Relaxed structures: P-4m2 InGaP2(100) [zincblende (110)] on P42/mnm SnO2(100)

2 cells of InGaP2(100) on 3 of SnO2(100), with [001] along [01-1]; the film is strained by +2.5% and −2.0% in the plane and +0.0% along its normal. The learned potential PET-MAD placed the film on the substrate, for up to three pairs of terminations. DFT then relaxed up to 6 Å on each side of the interface, with the rest of the substrate held and the rest of the film rigid, and the same atoms of each slab alone.

The interface (12 Ga, 12 In, 48 O, 24 P and 24 Sn atoms), relaxed in r2SCAN+rVV10:
120
Lattice="3.2048 4.7519 0 -6.4097 4.7519 0 0 0 56" pbc="T T F"
O -0.001 1.725 6.818
O -3.206 6.477 6.818
O -0.001 6.477 6.818
Sn -1.603 2.321 7.853
Sn -4.808 7.073 7.853
Sn -1.603 7.073 7.853
O -3.205 3.425 8.712
O 0 3.425 8.712
O -3.205 8.177 8.712
O -4.809 5.725 9.37
O -1.604 5.725 9.37
O 1.601 5.725 9.37
Sn -0.001 0.005 10.254
Sn -3.206 4.757 10.254
Sn -0.001 4.757 10.254
O -4.809 3.822 11.162
O -1.604 3.822 11.162
O 1.601 3.822 11.162
O 0 1.451 11.714
O -3.205 6.203 11.714
O 0 6.203 11.714
Sn -1.602 2.376 12.626
Sn 1.602 2.376 12.626
Sn -1.602 7.128 12.626
O -3.205 3.299 13.55
O 0 3.3 13.55
O -3.205 8.052 13.55
O -4.807 5.676 14.079
O -1.602 5.676 14.079
O 1.602 5.676 14.079
Sn 0 0 15.002
Sn -3.205 4.752 15.002
Sn 0 4.752 15.002
O -4.807 3.828 15.926
O -1.602 3.828 15.926
O 1.602 3.828 15.926
O 0 1.452 16.455
O -3.205 6.204 16.455
O 0 6.204 16.455
Sn -1.602 2.376 17.378
Sn 1.602 2.376 17.378
Sn -1.602 7.128 17.378
O -3.205 3.299 18.302
O 0 3.3 18.302
O -3.205 8.052 18.302
O -4.807 5.676 18.831
O -1.602 5.676 18.831
O 1.602 5.676 18.831
Sn 0 0 19.754
Sn -3.205 4.752 19.754
Sn 0 4.752 19.754
O -1.599 3.829 20.695
O -4.807 3.855 20.682
O 1.598 3.859 20.724
O -0.002 6.262 21.13
O 0.025 1.442 21.223
O -3.225 6.226 21.183
Sn -1.605 2.307 22.111
Sn -1.612 7.146 22.077
Sn 1.611 2.395 22.175
O -3.192 3.227 23.098
O -0.062 3.208 23.125
O -3.163 8.015 23.131
O -1.519 5.572 23.346
O 1.514 5.612 23.598
O -4.753 5.736 23.651
Sn -3.13 4.825 24.297
Sn -0.009 4.702 24.517
Sn 3.132 4.685 24.752
O 1.187 3.583 25.678
O -4.33 3.957 25.699
O -1.631 4.939 25.725
P -1.546 2.09 26.957
Ga 0.791 2.327 27.071
P -4.377 4.794 27.156
Ga -2.076 4.298 27.512
In -2.174 8.051 29.009
P 1.73 3.195 29.103
In 1.177 5.669 29.109
P -1.333 5.651 29.237
Ga 1.066 2.117 31.12
P -1.286 2.257 31.118
Ga -2.159 4.506 31.139
P -4.532 4.602 31.057
P 1.786 3.225 33.1
P -1.418 5.601 33.1
In 1.09 5.675 33.1
In -2.115 8.051 33.1
Ga 1.067 2.127 35.092
P -1.292 2.243 35.093
Ga -2.138 4.503 35.092
P -4.497 4.619 35.093
P 1.786 3.225 37.084
P -1.418 5.601 37.084
In 1.09 5.675 37.084
In -2.115 8.051 37.084
Ga 1.067 2.127 39.076
P -1.292 2.243 39.076
Ga -2.138 4.503 39.076
P -4.497 4.619 39.076
P 1.786 3.225 41.068
P -1.418 5.601 41.068
In 1.09 5.675 41.068
In -2.115 8.051 41.068
Ga 1.067 2.127 43.059
P -1.292 2.243 43.06
Ga -2.138 4.503 43.059
P -4.497 4.619 43.06
In 1.093 5.655 45.026
In -2.111 8.031 45.026
P 1.779 3.192 45.059
P -1.425 5.568 45.059
Ga 1.057 2.119 47.089
P -1.304 2.229 47.061
Ga -2.148 4.495 47.089
P -4.509 4.605 47.061
In 0.874 5.332 48.628
In -2.331 7.708 48.628
P 1.673 3.051 49.194
P -1.532 5.427 49.194

The strained slab of P-4m2 InGaP2(100) [zincblende (110)] alone (12 Ga, 12 In and 24 P atoms), relaxed in r2SCAN+rVV10:
48
Lattice="3.2048 4.7519 0 -6.4097 4.7519 0 0 0 35.84" pbc="T T F"
P -1.36 2.165 6.745
P -4.565 4.541 6.745
Ga 0.849 1.816 7.46
Ga -2.356 4.192 7.46
In 1.094 5.691 8.874
In -2.111 8.067 8.874
P 1.792 3.242 9.056
P -1.413 5.618 9.056
Ga 1.055 2.112 11.029
P -1.315 2.224 10.958
Ga -2.15 4.488 11.03
P -4.52 4.599 10.958
P 1.783 3.223 12.987
P -1.422 5.599 12.987
In 1.086 5.673 12.987
In -2.119 8.049 12.987
Ga 1.064 2.125 14.979
P -1.295 2.241 14.979
Ga -2.141 4.501 14.979
P -4.5 4.617 14.979
P 1.783 3.223 16.971
P -1.422 5.599 16.971
In 1.086 5.673 16.971
In -2.119 8.049 16.971
Ga 1.064 2.125 18.962
P -1.295 2.241 18.963
Ga -2.141 4.501 18.962
P -4.5 4.617 18.963
P 1.783 3.223 20.954
P -1.422 5.599 20.954
In 1.086 5.673 20.954
In -2.119 8.049 20.954
Ga 1.064 2.125 22.946
P -1.295 2.241 22.946
Ga -2.141 4.501 22.946
P -4.5 4.617 22.946
P 1.776 3.19 24.945
P -1.429 5.566 24.945
In 1.09 5.653 24.913
In -2.115 8.029 24.913
P -1.308 2.227 26.947
P -4.513 4.603 26.947
Ga 1.053 2.117 26.975
Ga -2.151 4.493 26.975
In 0.87 5.33 28.514
In -2.334 7.706 28.514
P 1.669 3.049 29.08
P -1.536 5.425 29.08

The interface (12 Ga, 12 In, 48 O, 24 P and 24 Sn atoms), relaxed in r2SCAN+rVV10:
120
Lattice="3.2048 4.7519 0 -6.4097 4.7519 0 0 0 56" pbc="T T F"
O -0.001 1.725 6.669
O -3.206 6.477 6.669
O -0.001 6.477 6.669
Sn -1.603 2.321 7.703
Sn -4.808 7.073 7.703
Sn -1.603 7.073 7.703
O -3.205 3.425 8.562
O 0 3.425 8.562
O -3.205 8.177 8.562
O -4.809 5.725 9.22
O -1.604 5.725 9.22
O 1.601 5.725 9.22
Sn -0.001 0.005 10.105
Sn -3.206 4.757 10.105
Sn -0.001 4.757 10.105
O -4.809 3.822 11.013
O -1.604 3.822 11.013
O 1.601 3.822 11.013
O 0 1.451 11.564
O -3.205 6.203 11.564
O 0 6.203 11.564
Sn -1.602 2.376 12.477
Sn 1.602 2.376 12.477
Sn -1.602 7.128 12.477
O -3.205 3.299 13.401
O 0 3.3 13.401
O -3.205 8.052 13.401
O -4.807 5.676 13.93
O -1.602 5.676 13.93
O 1.602 5.676 13.93
Sn 0 0 14.853
Sn -3.205 4.752 14.853
Sn 0 4.752 14.853
O -4.807 3.828 15.777
O -1.602 3.828 15.777
O 1.602 3.828 15.777
O 0 1.452 16.305
O -3.205 6.204 16.305
O 0 6.204 16.305
Sn -1.602 2.376 17.229
Sn 1.602 2.376 17.229
Sn -1.602 7.128 17.229
O -3.205 3.299 18.153
O 0 3.3 18.153
O -3.205 8.052 18.153
O -4.807 5.676 18.681
O -1.602 5.676 18.681
O 1.602 5.676 18.681
Sn 0 0 19.605
Sn -3.205 4.752 19.605
Sn 0 4.752 19.605
O 1.6 3.827 20.541
O -1.597 3.855 20.532
O -4.813 3.853 20.568
O -0.011 1.493 21.01
O -0.016 6.233 21.021
O -3.181 6.179 21.083
Sn -1.626 2.409 21.941
Sn -4.813 7.068 21.952
Sn -1.583 7.128 22.026
O -3.257 7.986 22.915
O 0 3.226 22.971
O -3.18 3.308 22.965
O 1.628 5.601 23.215
O -4.871 5.697 23.505
O -1.52 5.749 23.544
Sn 0.051 4.779 24.228
Sn 3.181 4.721 24.272
Sn -3.31 4.678 24.639
O -1.946 8.43 25.4
O 1.622 4.767 25.529
O -1.076 3.927 25.744
P -4.657 6.699 27.115
In -2.192 7.095 27.064
P -1.076 4.714 27.212
In 1.367 4.331 27.623
P -4.344 3.521 29.087
Ga -1.991 3.453 29.072
P -1.011 1.253 29.228
Ga -5.051 5.811 29.216
P -1.234 4.522 31.104
In -1.874 6.982 31.139
In 1.282 4.624 31.165
P -4.38 6.932 31.192
P -1.079 1.189 33.142
Ga -1.925 3.449 33.142
P -4.284 3.565 33.142
Ga -5.13 5.825 33.142
P -1.206 4.547 35.133
In 1.302 4.621 35.133
P -4.411 6.923 35.133
In -1.903 6.997 35.133
P -1.079 1.189 37.126
Ga -1.925 3.449 37.125
P -4.284 3.565 37.126
Ga -5.13 5.825 37.125
P -1.206 4.547 39.117
In 1.302 4.621 39.117
P -4.411 6.923 39.117
In -1.903 6.997 39.117
P -1.079 1.189 41.109
Ga -1.925 3.449 41.109
P -4.284 3.565 41.109
Ga -5.13 5.825 41.109
P -1.206 4.547 43.101
In 1.302 4.621 43.101
P -4.411 6.923 43.101
In -1.903 6.997 43.101
P -1.097 1.171 45.122
Ga -1.935 3.436 45.058
P -4.302 3.547 45.122
Ga -5.14 5.812 45.058
P -1.198 4.561 47.031
P -4.403 6.937 47.031
In 1.306 4.634 47.202
In -1.898 7.01 47.202
Ga -2.127 3.149 48.642
Ga -5.332 5.525 48.642
P -1.141 1.113 49.334
P -4.346 3.489 49.334

The strained slab of P-4m2 InGaP2(100) [zincblende (110)] alone (12 Ga, 12 In and 24 P atoms), relaxed in r2SCAN+rVV10:
48
Lattice="3.2048 4.7519 0 -6.4097 4.7519 0 0 0 35.84" pbc="T T F"
P -1.329 4.372 6.758
P -4.534 6.748 6.758
In 1.08 4.281 7.316
In -2.125 6.657 7.316
P -1.096 1.179 8.887
Ga -1.933 3.446 8.855
P -4.301 3.555 8.887
Ga -5.137 5.822 8.855
P -1.219 4.513 10.893
In 1.298 4.596 10.912
P -4.424 6.889 10.893
In -1.907 6.972 10.912
P -1.088 1.18 12.892
Ga -1.933 3.44 12.891
P -4.293 3.556 12.892
Ga -5.138 5.816 12.891
P -1.214 4.538 14.883
In 1.294 4.612 14.883
P -4.419 6.914 14.883
In -1.911 6.988 14.883
P -1.088 1.18 16.875
Ga -1.933 3.44 16.875
P -4.293 3.556 16.875
Ga -5.138 5.816 16.875
P -1.214 4.538 18.867
In 1.294 4.612 18.867
P -4.419 6.914 18.867
In -1.911 6.988 18.867
P -1.088 1.18 20.859
Ga -1.933 3.44 20.859
P -4.293 3.556 20.859
Ga -5.138 5.816 20.859
P -1.214 4.538 22.85
In 1.294 4.612 22.851
P -4.419 6.914 22.85
In -1.911 6.988 22.851
Ga -1.944 3.427 24.807
Ga -5.148 5.803 24.807
P -1.105 1.161 24.871
P -4.31 3.537 24.871
P -1.206 4.551 26.781
P -4.411 6.927 26.781
In 1.298 4.625 26.951
In -1.907 7.001 26.951
Ga -2.136 3.139 28.392
Ga -5.341 5.515 28.392
P -1.15 1.103 29.083
P -4.355 3.479 29.083
